Relaxed surfaces of Cd2GaS2Sb (Cmc21)

Miller indices refer to the conventional cell with roughly a = 12.4 Å, b = 7.3 Å, c = 6.9 Å. A slab's termination, or an adsorbate's site, needn't be the most stable one. Unless it was free, the lattice is the bulk crystal's, which may come from another functional.

A (100) slab (8 Cd, 4 Ga, 8 S and 4 Sb atoms), relaxed in r2SCAN+rVV10:
24
Lattice="6.9351 0 0 0 7.2945 0 0 0 24.7835" pbc="T T F"
S 6.115 2.36 7.247
S 2.648 4.934 7.247
Cd 3.706 2.719 7.704
Cd 0.239 4.576 7.704
Ga 6.667 1.355 9.231
Ga 3.199 5.94 9.231
Sb 2.311 1.075 9.341
Sb 5.779 6.219 9.341
S 6.038 2.447 11.221
S 2.571 4.847 11.221
Cd 3.457 2.408 11.468
Cd 6.925 4.886 11.468
Cd 6.925 1.239 13.315
Cd 3.457 6.056 13.315
S 2.571 1.2 13.562
S 6.038 6.095 13.562
Sb 5.779 2.572 15.442
Sb 2.311 4.722 15.442
Ga 3.199 2.293 15.553
Ga 6.667 5.002 15.553
Cd 0.239 0.929 17.079
Cd 3.706 6.366 17.079
S 2.648 1.287 17.537
S 6.115 6.007 17.537

A (110) slab (8 Cd, 4 Ga, 8 S and 4 Sb atoms), relaxed in r2SCAN+rVV10:
24
Lattice="6.9351 0 0 0 7.17 0 0 0 25.0303" pbc="T T F"
Sb 5.841 6.859 6.723
S 2.599 4.25 7.338
Cd 0.12 4.628 7.712
Ga 3.649 6.168 7.831
Cd 6.848 0.511 9.187
S 2.581 0.412 9.308
Cd 3.475 2.848 9.313
S 6.058 3.008 9.43
S 6.045 6.392 11.349
Ga 6.656 4.124 11.39
Sb 2.322 4.008 11.535
Cd 3.459 6.515 11.567
Cd 6.926 0.404 13.463
Sb 5.789 2.911 13.495
Ga 3.188 2.795 13.641
S 2.577 0.526 13.681
S 2.59 3.911 15.601
Cd 0.007 4.07 15.717
S 6.048 6.507 15.722
Cd 3.381 6.408 15.844
Ga 0.181 0.751 17.199
Cd 3.588 2.291 17.318
S 6.066 2.668 17.692
Sb 2.374 0.059 18.308

A (010) slab (12 Cd, 6 Ga, 12 S and 6 Sb atoms), relaxed in r2SCAN+rVV10:
36
Lattice="6.9351 0 0 0 12.3461 0 0 0 23.103" pbc="T T F"
Sb 5.897 0 6.65
S 6.119 4.232 7.203
S 6.119 8.114 7.203
Ga 3.731 0 7.94
Cd 3.77 4.031 7.877
Cd 3.77 8.315 7.877
Cd 6.818 2.004 8.33
Ga 6.582 6.173 8.341
Cd 6.818 10.342 8.33
S 2.573 1.886 8.553
Sb 2.256 6.173 8.639
S 2.573 10.461 8.553
Sb 5.753 6.173 10.811
S 6.026 1.946 10.861
S 6.026 10.4 10.861
Cd 3.453 2.131 11.048
Cd 3.453 10.215 11.048
Ga 3.16 6.173 11.094
Ga 6.627 0 12.009
Cd 6.92 4.042 12.055
Cd 6.92 8.304 12.055
S 2.559 4.227 12.242
S 2.559 8.119 12.242
Sb 2.286 0 12.292
Sb 5.724 0 14.464
S 6.04 4.288 14.55
S 6.04 8.059 14.55
Ga 3.114 0 14.762
Cd 3.35 4.169 14.773
Cd 3.35 8.177 14.773
Cd 0.303 2.142 15.226
Ga 0.263 6.173 15.163
Cd 0.303 10.204 15.226
S 2.652 1.941 15.9
S 2.652 10.405 15.9
Sb 2.43 6.173 16.453

A (310) slab (12 Cd, 6 Ga, 12 S and 6 Sb atoms), relaxed in r2SCAN+rVV10:
36
Lattice="6.9351 0 0 0 12.5629 0 0 0 22.9096" pbc="T T F"
Sb 2.473 7.171 6.846
S 2.678 11.421 7.069
S 2.679 3.126 7.276
Cd 0.29 3.089 7.799
Ga 0.127 7.38 7.782
Cd 0.451 11.434 8.029
Cd 3.416 0.909 8.33
Cd 3.365 9.329 8.347
Ga 3.087 5.12 8.365
Sb 5.721 5.271 8.379
S 6.048 9.312 8.473
S 6.036 0.965 8.578
S 2.516 5.112 10.673
Sb 2.289 0.828 10.865
Ga 6.627 1.016 10.875
Cd 6.863 5.129 10.914
S 2.543 9.326 10.887
Cd 6.899 9.208 10.972
Cd 3.431 3.069 11.938
S 6.01 2.95 12.022
Cd 3.395 7.148 11.995
Ga 3.16 11.26 12.034
Sb 5.757 11.448 12.045
S 5.983 7.164 12.237
S 2.568 11.311 14.331
S 2.581 2.964 14.436
Sb 2.253 7.005 14.53
Ga 6.555 7.156 14.545
Cd 6.833 2.947 14.563
Cd 6.884 11.367 14.579
Cd 3.918 0.842 14.88
Ga 3.595 4.896 15.128
Cd 3.757 9.187 15.11
S 6.146 9.15 15.633
S 6.145 0.855 15.841
Sb 5.941 5.105 16.064
